Relaxed structures from a DFT study of these cases:
- MoO2Br2 adsorbed on bare Co(0001)
- the reaction MoO2Br2 → MoO2Br* + Br* on bare Co(0001)
- the reaction MoO2Br2 → MoOBr2* + O* on bare Co(0001)

They can include metastable forms and reference structures, such as a clean host or a free molecule. Learned potentials proposed many of the starting structures, and made any amorphous part.

A slab (Br2Co64MoO2, net moment 115 μB), relaxed in r2SCAN+rVV10 with the first 32 atoms held:
69
Lattice="9.8533 0 0 -4.9267 8.5332 0 0 0 25" pbc="T T F"
Co 0 1.422 6
Co 2.463 1.422 6
Co 4.927 1.422 6
Co 7.39 1.422 6
Co -1.232 3.556 6
Co 1.232 3.556 6
Co 3.695 3.556 6
Co 6.158 3.556 6
Co -2.463 5.689 6
Co 0 5.689 6
Co 2.463 5.689 6
Co 4.927 5.689 6
Co -3.695 7.822 6
Co -1.232 7.822 6
Co 1.232 7.822 6
Co 3.695 7.822 6
Co 1.232 0.711 8.001
Co 3.695 0.711 8.001
Co 6.158 0.711 8.001
Co 8.622 0.711 8.001
Co 0 2.844 8.001
Co 2.463 2.844 8.001
Co 4.927 2.844 8.001
Co 7.39 2.844 8.001
Co -1.232 4.978 8.001
Co 1.232 4.978 8.001
Co 3.695 4.978 8.001
Co 6.158 4.978 8.001
Co -2.463 7.111 8.001
Co 0 7.111 8.001
Co 2.463 7.111 8.001
Co 4.927 7.111 8.001
Co -1.251 3.555 10.039
Co 1.215 3.573 10.013
Co -1.233 7.778 10.024
Co 3.693 7.832 10.032
Co 0.019 1.415 10.083
Co 2.432 1.421 10.057
Co 7.395 1.427 10.072
Co 4.937 1.456 10.06
Co 3.707 3.569 10.058
Co 6.146 3.564 10.103
Co -2.479 5.701 10.06
Co -0.002 5.7 10.056
Co 2.476 5.683 10.07
Co 4.912 5.694 10.07
Co -3.68 7.848 10.112
Co 1.217 7.838 10.068
Co 3.71 0.645 11.846
Co -0.016 2.866 11.942
Co 2.425 2.91 11.925
Co 1.205 5.005 11.942
Co 6.182 0.716 12.026
Co 8.64 0.692 11.962
Co 7.388 2.844 12.018
Co -1.239 4.959 11.951
Co 6.158 5.023 11.975
Co 2.464 7.113 11.956
Co 4.933 7.126 11.971
Co 3.694 5.002 12.098
Co -2.476 7.085 12.077
Co 0.016 7.1 12.053
Co 1.208 0.756 12.23
Co 4.963 2.836 12.152
O 3.425 3.421 13.518
Mo 3.24 1.569 13.928
O 1.549 1.189 14.194
Br -1.145 7.456 14.285
Br 5.976 1.835 14.361

A slab (Br2Co64MoO2, net moment 114.5 μB), relaxed in r2SCAN+rVV10 with the first 32 atoms held:
69
Lattice="9.8533 0 0 -4.9267 8.5332 0 0 0 25" pbc="T T F"
Co 0 1.422 6
Co 2.463 1.422 6
Co 4.927 1.422 6
Co 7.39 1.422 6
Co -1.232 3.556 6
Co 1.232 3.556 6
Co 3.695 3.556 6
Co 6.158 3.556 6
Co -2.463 5.689 6
Co 0 5.689 6
Co 2.463 5.689 6
Co 4.927 5.689 6
Co -3.695 7.822 6
Co -1.232 7.822 6
Co 1.232 7.822 6
Co 3.695 7.822 6
Co 1.232 0.711 8.001
Co 3.695 0.711 8.001
Co 6.158 0.711 8.001
Co 8.622 0.711 8.001
Co 0 2.844 8.001
Co 2.463 2.844 8.001
Co 4.927 2.844 8.001
Co 7.39 2.844 8.001
Co -1.232 4.978 8.001
Co 1.232 4.978 8.001
Co 3.695 4.978 8.001
Co 6.158 4.978 8.001
Co -2.463 7.111 8.001
Co 0 7.111 8.001
Co 2.463 7.111 8.001
Co 4.927 7.111 8.001
Co -0.025 1.444 10.043
Co 6.155 3.56 10.037
Co -0.006 5.691 10.042
Co 2.458 5.692 10.042
Co -3.694 7.8 10.042
Co 1.227 7.825 10.041
Co 2.498 1.449 10.094
Co 4.92 1.414 10.059
Co 7.387 1.42 10.064
Co 1.232 3.542 10.098
Co -1.231 3.56 10.068
Co 3.679 3.564 10.059
Co -2.465 5.698 10.069
Co 4.918 5.698 10.065
Co -1.249 7.838 10.098
Co 3.708 7.836 10.066
Co 1.227 0.712 11.855
Co 4.912 2.842 11.943
Co 6.173 0.694 11.954
Co 8.614 0.717 12.047
Co 7.363 2.851 11.965
Co -1.226 4.986 11.959
Co 1.222 5 11.963
Co 3.684 5.007 11.956
Co 6.145 4.96 11.967
Co 0.01 7.098 11.962
Co 2.482 7.126 11.957
Co 4.924 7.109 12.048
Co 3.766 0.67 12.135
Co -0.05 2.849 12.058
Co 2.459 2.933 12.14
Co -2.489 7.073 12.06
Mo 2.103 1.212 14.01
O 3.739 0.534 14.085
O 2.33 2.969 14.09
Br -0.631 1.745 14.304
Br -3.732 7.117 14.309

A slab (Br2Co64MoO2, net moment 114.8 μB), relaxed in r2SCAN+rVV10 with the first 32 atoms held:
69
Lattice="9.8533 0 0 -4.9267 8.5332 0 0 0 25" pbc="T T F"
Co 0 1.422 6
Co 2.463 1.422 6
Co 4.927 1.422 6
Co 7.39 1.422 6
Co -1.232 3.556 6
Co 1.232 3.556 6
Co 3.695 3.556 6
Co 6.158 3.556 6
Co -2.463 5.689 6
Co 0 5.689 6
Co 2.463 5.689 6
Co 4.927 5.689 6
Co -3.695 7.822 6
Co -1.232 7.822 6
Co 1.232 7.822 6
Co 3.695 7.822 6
Co 1.232 0.711 8.001
Co 3.695 0.711 8.001
Co 6.158 0.711 8.001
Co 8.622 0.711 8.001
Co 0 2.844 8.001
Co 2.463 2.844 8.001
Co 4.927 2.844 8.001
Co 7.39 2.844 8.001
Co -1.232 4.978 8.001
Co 1.232 4.978 8.001
Co 3.695 4.978 8.001
Co 6.158 4.978 8.001
Co -2.463 7.111 8.001
Co 0 7.111 8.001
Co 2.463 7.111 8.001
Co 4.927 7.111 8.001
Co 4.915 1.427 10.041
Co 7.377 1.426 10.049
Co -1.236 3.553 10.047
Co -3.677 7.829 10.043
Co 3.673 7.826 10.004
Co 0.01 1.407 10.065
Co 2.45 1.429 10.076
Co 1.23 3.565 10.077
Co 3.683 3.573 10.1
Co 6.156 3.558 10.057
Co -2.484 5.699 10.081
Co 0.006 5.682 10.054
Co 2.467 5.687 10.113
Co 4.914 5.665 10.078
Co -1.244 7.817 10.06
Co 1.223 7.815 10.053
Co 8.589 0.73 11.948
Co 4.881 7.141 11.9
Co 3.712 0.72 11.96
Co 6.142 0.7 11.966
Co -0.023 2.826 11.96
Co 2.464 2.826 12.021
Co 4.925 2.83 11.96
Co 7.404 2.83 11.981
Co 6.176 4.911 12.04
Co -1.222 4.98 11.95
Co 1.226 4.986 12.047
Co -2.447 7.099 12.049
Co -0.006 7.1 11.967
Co 2.467 7.149 11.984
Co 1.224 0.733 12.065
Co 3.711 5.035 12.224
O -3.774 7.78 13.447
Br 2.335 4.101 14.085
Mo 5.031 6.369 14.158
Br 6.438 4.365 14.634
O 3.78 6.819 15.185

A slab (Br2Co64MoO2, net moment 114.6 μB), relaxed in r2SCAN+rVV10 with the first 32 atoms held:
69
Lattice="9.8533 0 0 -4.9267 8.5332 0 0 0 25" pbc="T T F"
Co 0 1.422 6
Co 2.463 1.422 6
Co 4.927 1.422 6
Co 7.39 1.422 6
Co -1.232 3.556 6
Co 1.232 3.556 6
Co 3.695 3.556 6
Co 6.158 3.556 6
Co -2.463 5.689 6
Co 0 5.689 6
Co 2.463 5.689 6
Co 4.927 5.689 6
Co -3.695 7.822 6
Co -1.232 7.822 6
Co 1.232 7.822 6
Co 3.695 7.822 6
Co 1.232 0.711 8.001
Co 3.695 0.711 8.001
Co 6.158 0.711 8.001
Co 8.622 0.711 8.001
Co 0 2.844 8.001
Co 2.463 2.844 8.001
Co 4.927 2.844 8.001
Co 7.39 2.844 8.001
Co -1.232 4.978 8.001
Co 1.232 4.978 8.001
Co 3.695 4.978 8.001
Co 6.158 4.978 8.001
Co -2.463 7.111 8.001
Co 0 7.111 8.001
Co 2.463 7.111 8.001
Co 4.927 7.111 8.001
Co 7.383 1.407 10.042
Co -1.22 3.573 10.018
Co 1.232 3.559 10.045
Co 3.682 3.577 10.049
Co -0.009 5.699 10.047
Co -0.026 1.425 10.073
Co 2.465 1.419 10.06
Co 4.929 1.413 10.081
Co 6.138 3.564 10.07
Co -2.483 5.68 10.08
Co 2.466 5.696 10.05
Co 4.926 5.69 10.104
Co -3.705 7.814 10.058
Co -1.244 7.827 10.06
Co 1.228 7.831 10.067
Co 3.698 7.832 10.096
Co 7.45 2.876 11.917
Co 1.22 0.703 11.959
Co 3.676 0.708 12.037
Co 2.438 2.843 11.974
Co 4.841 2.839 11.96
Co 0.035 2.867 11.953
Co -1.235 4.978 11.986
Co 1.222 4.993 11.958
Co 3.672 4.995 12.018
Co -2.451 7.115 11.969
Co -0.006 7.109 11.972
Co 2.449 7.1 11.965
Co 4.941 7.137 12.045
Co 6.157 0.699 12.051
Co 8.655 0.714 12.097
Co 6.206 4.928 12.155
O 7.344 1.6 13.427
Mo 6.564 3.226 14.128
Br 4.893 5.596 14.175
Br 4.247 2.03 14.355
O -2.297 3.979 15.253

A slab (Br2Co64MoO2, net moment 115 μB), relaxed in r2SCAN+rVV10 with the first 32 atoms held:
69
Lattice="9.8533 0 0 -4.9267 8.5332 0 0 0 25" pbc="T T F"
Co 0 1.422 6
Co 2.463 1.422 6
Co 4.927 1.422 6
Co 7.39 1.422 6
Co -1.232 3.556 6
Co 1.232 3.556 6
Co 3.695 3.556 6
Co 6.158 3.556 6
Co -2.463 5.689 6
Co 0 5.689 6
Co 2.463 5.689 6
Co 4.927 5.689 6
Co -3.695 7.822 6
Co -1.232 7.822 6
Co 1.232 7.822 6
Co 3.695 7.822 6
Co 1.232 0.711 8.001
Co 3.695 0.711 8.001
Co 6.158 0.711 8.001
Co 8.622 0.711 8.001
Co 0 2.844 8.001
Co 2.463 2.844 8.001
Co 4.927 2.844 8.001
Co 7.39 2.844 8.001
Co -1.232 4.978 8.001
Co 1.232 4.978 8.001
Co 3.695 4.978 8.001
Co 6.158 4.978 8.001
Co -2.463 7.111 8.001
Co 0 7.111 8.001
Co 2.463 7.111 8.001
Co 4.927 7.111 8.001
Co 1.23 3.513 10.023
Co 6.156 3.565 10.032
Co -3.715 7.822 10.038
Co -1.248 7.841 10.015
Co -0.016 1.435 10.06
Co 2.461 1.433 10.056
Co 4.939 1.417 10.069
Co 7.375 1.427 10.069
Co -1.217 3.58 10.11
Co 3.679 3.572 10.068
Co -2.445 5.682 10.084
Co -0.033 5.689 10.056
Co 2.474 5.723 10.059
Co 4.931 5.694 10.071
Co 1.242 7.836 10.06
Co 3.682 7.83 10.104
Co 1.246 4.913 11.842
Co 3.669 0.74 11.943
Co -2.479 7.133 11.943
Co -0.038 7.178 11.927
Co 1.225 0.694 11.952
Co 8.622 0.757 11.974
Co 4.926 2.848 11.956
Co 7.397 2.86 11.97
Co 3.718 4.984 12.028
Co 6.175 4.959 11.962
Co 4.925 7.111 12.016
Co 6.158 0.735 12.095
Co -0.013 2.821 12.077
Co 2.477 2.835 12.053
Co -1.258 5.024 12.233
Co 2.5 7.104 12.155
O 0.963 7.677 13.522
Mo 0.778 5.824 13.925
O -0.916 5.45 14.19
Br 1.317 3.176 14.289
Br 3.508 6.088 14.366

A slab (Br2Co64MoO2, net moment 114.8 μB), relaxed in r2SCAN+rVV10 with the first 32 atoms held:
69
Lattice="9.8533 0 0 -4.9267 8.5332 0 0 0 25" pbc="T T F"
Co 0 1.422 6
Co 2.463 1.422 6
Co 4.927 1.422 6
Co 7.39 1.422 6
Co -1.232 3.556 6
Co 1.232 3.556 6
Co 3.695 3.556 6
Co 6.158 3.556 6
Co -2.463 5.689 6
Co 0 5.689 6
Co 2.463 5.689 6
Co 4.927 5.689 6
Co -3.695 7.822 6
Co -1.232 7.822 6
Co 1.232 7.822 6
Co 3.695 7.822 6
Co 1.232 0.711 8.001
Co 3.695 0.711 8.001
Co 6.158 0.711 8.001
Co 8.622 0.711 8.001
Co 0 2.844 8.001
Co 2.463 2.844 8.001
Co 4.927 2.844 8.001
Co 7.39 2.844 8.001
Co -1.232 4.978 8.001
Co 1.232 4.978 8.001
Co 3.695 4.978 8.001
Co 6.158 4.978 8.001
Co -2.463 7.111 8.001
Co 0 7.111 8.001
Co 2.463 7.111 8.001
Co 4.927 7.111 8.001
Co 0.001 1.426 10.046
Co 2.457 1.425 10.045
Co -1.245 3.562 10.046
Co 1.219 3.563 10.04
Co 6.149 3.554 10.045
Co -0.006 5.692 10.045
Co 1.229 7.827 10.048
Co 4.921 1.408 10.065
Co 7.38 1.419 10.065
Co 3.707 3.579 10.083
Co -2.474 5.707 10.055
Co 2.473 5.678 10.08
Co 4.902 5.691 10.113
Co -3.703 7.82 10.101
Co -1.25 7.82 10.072
Co 3.704 7.822 10.064
Co 2.454 2.865 11.934
Co 3.685 0.712 11.969
Co 6.167 0.7 12.037
Co 8.609 0.726 11.956
Co 1.223 0.773 12.01
Co 4.933 2.811 11.998
Co -0.011 2.858 11.955
Co 7.415 2.855 11.979
Co 6.18 4.938 11.984
Co -1.251 4.987 11.974
Co 1.208 4.984 11.966
Co -0.003 7.1 11.964
Co 2.448 7.132 11.957
Co -2.448 7.091 12.06
Co 4.913 7.116 12.065
Co 3.638 5.011 12.198
Br -3.66 8.016 14.053
Mo 5.344 4.29 14.171
O 3.744 5.06 14.165
Br 5.064 1.774 14.393
O 6.505 4.875 15.256

A slab (Br2Co64MoO2, net moment 114.7 μB), relaxed in r2SCAN+rVV10 with the first 32 atoms held:
69
Lattice="9.8533 0 0 -4.9267 8.5332 0 0 0 25" pbc="T T F"
Co 0 1.422 6
Co 2.463 1.422 6
Co 4.927 1.422 6
Co 7.39 1.422 6
Co -1.232 3.556 6
Co 1.232 3.556 6
Co 3.695 3.556 6
Co 6.158 3.556 6
Co -2.463 5.689 6
Co 0 5.689 6
Co 2.463 5.689 6
Co 4.927 5.689 6
Co -3.695 7.822 6
Co -1.232 7.822 6
Co 1.232 7.822 6
Co 3.695 7.822 6
Co 1.232 0.711 8.001
Co 3.695 0.711 8.001
Co 6.158 0.711 8.001
Co 8.622 0.711 8.001
Co 0 2.844 8.001
Co 2.463 2.844 8.001
Co 4.927 2.844 8.001
Co 7.39 2.844 8.001
Co -1.232 4.978 8.001
Co 1.232 4.978 8.001
Co 3.695 4.978 8.001
Co 6.158 4.978 8.001
Co -2.463 7.111 8.001
Co 0 7.111 8.001
Co 2.463 7.111 8.001
Co 4.927 7.111 8.001
Co 4.921 1.443 10.045
Co 7.382 1.427 10.047
Co -1.245 3.556 10.038
Co 1.214 3.573 10.017
Co -0.011 5.703 10.042
Co -1.25 7.807 10.016
Co 3.694 7.831 10.047
Co 0.021 1.408 10.092
Co 2.438 1.41 10.09
Co 3.709 3.568 10.051
Co 6.145 3.573 10.076
Co -2.481 5.697 10.072
Co 2.477 5.685 10.074
Co 4.915 5.693 10.11
Co -3.699 7.837 10.112
Co 1.223 7.832 10.052
Co -0.016 2.873 11.947
Co 2.439 2.905 11.908
Co 3.742 0.635 11.959
Co 6.16 0.719 11.989
Co 8.613 0.718 11.966
Co 4.935 2.839 12.04
Co 7.376 2.844 11.966
Co -1.218 4.969 11.958
Co 1.2 5.014 11.95
Co 6.181 4.981 12.028
Co -2.46 7.121 12.035
Co 0.001 7.12 11.976
Co 2.461 7.123 11.964
Co 4.91 7.138 12.026
Co 3.657 5.002 12.117
Co 1.206 0.803 12.29
O 3.614 3.338 13.556
Mo 3.287 1.557 13.996
Br 6.098 6.351 14.053
O 1.578 1.215 14.21
Br 4.849 0.624 15.587

A slab (Br2Co64MoO2, net moment 114.7 μB), relaxed in r2SCAN+rVV10 with the first 32 atoms held:
69
Lattice="9.8533 0 0 -4.9267 8.5332 0 0 0 25" pbc="T T F"
Co 0 1.422 6
Co 2.463 1.422 6
Co 4.927 1.422 6
Co 7.39 1.422 6
Co -1.232 3.555 6
Co 1.232 3.555 6
Co 3.695 3.555 6
Co 6.158 3.555 6
Co -2.463 5.689 6
Co 0 5.689 6
Co 2.463 5.689 6
Co 4.927 5.689 6
Co -3.695 7.822 6
Co -1.232 7.822 6
Co 1.232 7.822 6
Co 3.695 7.822 6
Co 1.232 0.711 8.001
Co 3.695 0.711 8.001
Co 6.158 0.711 8.001
Co 8.622 0.711 8.001
Co 0 2.844 8.001
Co 2.463 2.844 8.001
Co 4.927 2.844 8.001
Co 7.39 2.844 8.001
Co -1.232 4.978 8.001
Co 1.232 4.978 8.001
Co 3.695 4.978 8.001
Co 6.158 4.978 8.001
Co -2.463 7.111 8.001
Co 0 7.111 8.001
Co 2.463 7.111 8.001
Co 4.927 7.111 8.001
Co 7.389 1.421 10.047
Co 1.232 3.541 10.04
Co -1.235 3.561 10.048
Co 6.151 3.555 10.037
Co 2.466 5.696 10.033
Co 0 1.426 10.075
Co 2.463 1.424 10.071
Co 4.917 1.428 10.053
Co 3.681 3.553 10.07
Co -2.469 5.685 10.051
Co -0.019 5.711 10.057
Co 4.923 5.697 10.069
Co -3.699 7.827 10.07
Co -1.229 7.829 10.099
Co 1.214 7.801 10.086
Co 3.71 7.833 10.067
Co 6.157 0.715 11.946
Co 1.226 4.987 11.927
Co 1.198 0.692 12.048
Co 8.608 0.738 12.005
Co 7.386 2.847 11.959
Co -0.031 2.879 11.965
Co 4.954 2.879 11.957
Co -1.218 4.973 11.992
Co 3.682 4.969 11.989
Co 6.15 4.98 11.962
Co -2.488 7.068 11.962
Co 2.501 7.114 11.986
Co 3.735 0.711 12.054
Co 2.437 2.908 12.073
Co -0.015 7.101 12.149
Co 4.934 7.09 12.052
O 2.447 1.428 13.194
Mo 1.547 5.923 14.113
Br 3.547 7.623 14.279
Br -0.244 7.616 14.63
O 1.707 4.561 15.074

A slab (Br2Co64MoO2, net moment 115 μB), relaxed in r2SCAN+rVV10 with the first 32 atoms held:
69
Lattice="9.8533 0 0 -4.9267 8.5332 0 0 0 25" pbc="T T F"
Co 0 1.422 6
Co 2.463 1.422 6
Co 4.927 1.422 6
Co 7.39 1.422 6
Co -1.232 3.556 6
Co 1.232 3.556 6
Co 3.695 3.556 6
Co 6.158 3.556 6
Co -2.463 5.689 6
Co 0 5.689 6
Co 2.463 5.689 6
Co 4.927 5.689 6
Co -3.695 7.822 6
Co -1.232 7.822 6
Co 1.232 7.822 6
Co 3.695 7.822 6
Co 1.232 0.711 8.001
Co 3.695 0.711 8.001
Co 6.158 0.711 8.001
Co 8.622 0.711 8.001
Co 0 2.844 8.001
Co 2.463 2.844 8.001
Co 4.927 2.844 8.001
Co 7.39 2.844 8.001
Co -1.232 4.978 8.001
Co 1.232 4.978 8.001
Co 3.695 4.978 8.001
Co 6.158 4.978 8.001
Co -2.463 7.111 8.001
Co 0 7.111 8.001
Co 2.463 7.111 8.001
Co 4.927 7.111 8.001
Co 1.233 3.53 10.018
Co 6.151 3.56 10.043
Co -0.034 5.677 10.032
Co 2.473 5.717 10.033
Co 4.931 5.687 10.047
Co -1.262 7.845 10.037
Co -0.012 1.418 10.058
Co 2.448 1.428 10.08
Co 4.924 1.416 10.057
Co 7.376 1.435 10.056
Co 3.675 3.549 10.056
Co -1.239 3.575 10.074
Co -2.456 5.685 10.106
Co -3.7 7.825 10.065
Co 1.253 7.819 10.085
Co 3.673 7.817 10.089
Co 4.947 2.867 11.948
Co 1.247 4.965 11.87
Co -0.043 7.146 11.878
Co 3.725 0.719 12.029
Co 6.161 0.715 12.024
Co 8.616 0.718 11.963
Co 7.391 2.849 11.97
Co -0.035 2.88 11.964
Co 3.666 4.986 11.974
Co 6.12 4.966 11.975
Co -2.479 7.073 12.007
Co 4.9 7.101 11.965
Co 1.175 0.68 12.058
Co 2.447 2.894 12.076
Co -1.179 4.979 12.215
Co 2.443 7.075 12.229
O 2.459 1.394 13.191
Mo 0.879 5.62 14.091
Br -1.621 6.159 14.406
Br 1.759 8.014 14.441
O 1.532 4.412 15.04
